Orthorhombic Hf2GaP from first principles

This crystal was built from Zr2GaP (Cmcm; itself a constructed crystal) by replacing Zr by Hf.

How was it computed?
We optimised the atoms and lattice with plane-wave r2SCAN in our DFT code, keeping the symmetry. For comparison we relaxed it with PBEsol (our DFT code), the machine-learned potential PET-OMat-S and BEEF-vdW (VASP).

Computing times, on virtual CPUs of a shared AMD EPYC server
Method | k-points | One run
r2SCAN (our DFT code) | 10×11×10 | 3.5 min on 2 CPUs
PBEsol (our DFT code) | 10×11×10 | 2.4 min on 1 CPU
BEEF-vdW (VASP) | 10×11×10 | not given
r2SCAN+SOC (our DFT code) | 10×11×10 | 5.7 min on 8 CPUs
HSE06 (our DFT code) | 8×9×8 | 2.9 min on 16 CPUs
PET-OMat-S | n/a | under 1 s on 1 CPU
One run is the wall time to compute the 8-atom cell from scratch, at fixed geometry with those k-points, plus any analysis of its bands, orbitals and charges, which differs between methods.

The formation energy's elemental references include orthorhombic P. BEEF-vdW is a GGA with nonlocal correlation for dispersion forces, fitted with surface chemistry in mind. The density of states is a broadened average over interpolated bands, and can be 20% or more from the value at the Fermi level itself.

What does the calculation predict?
Formation energy (eV/atom): r2SCAN gives −0.995, PBEsol gives −0.946, PET-OMat-S gives −0.894, BEEF-vdW gives −0.848
Volume per atom (Å³): r2SCAN gives 18.21, PBEsol gives 17.82, PET-OMat-S gives 18.39, BEEF-vdW gives 18.41
Bulk modulus (GPa): PBEsol gives 141, PET-OMat-S gives 130
Density of states at E_F (states/eV per atom): r2SCAN gives 0.36, PBEsol gives 0.38, BEEF-vdW gives 0.40
Shear modulus (GPa): PBEsol gives 62, PET-OMat-S gives 66
Debye temperature from elasticity (K): PBEsol gives 307, PET-OMat-S gives 319
Highest phonon at Γ (cm⁻¹): r2SCAN gives 408, PBEsol gives 412, PET-OMat-S gives 389

It has no band gap in r2SCAN, and the states at the Fermi level are mainly Hf d. It has none in HSE06 either.

What is known of its stability?
At 0 K, r2SCAN finds no imaginary vibration at the zone centre.

Where are the atoms?
Orthorhombic, Cmcm (No. 63), with a = 3.820 Å, b = 20.292 Å, c = 3.759 Å
P 4c (0, 0.1895, 1/4)
Ga 4c (0, 0.4561, 1/4)
Hf 4c (0, 0.0669, 1/4), 4c (0, 0.3143, 1/4)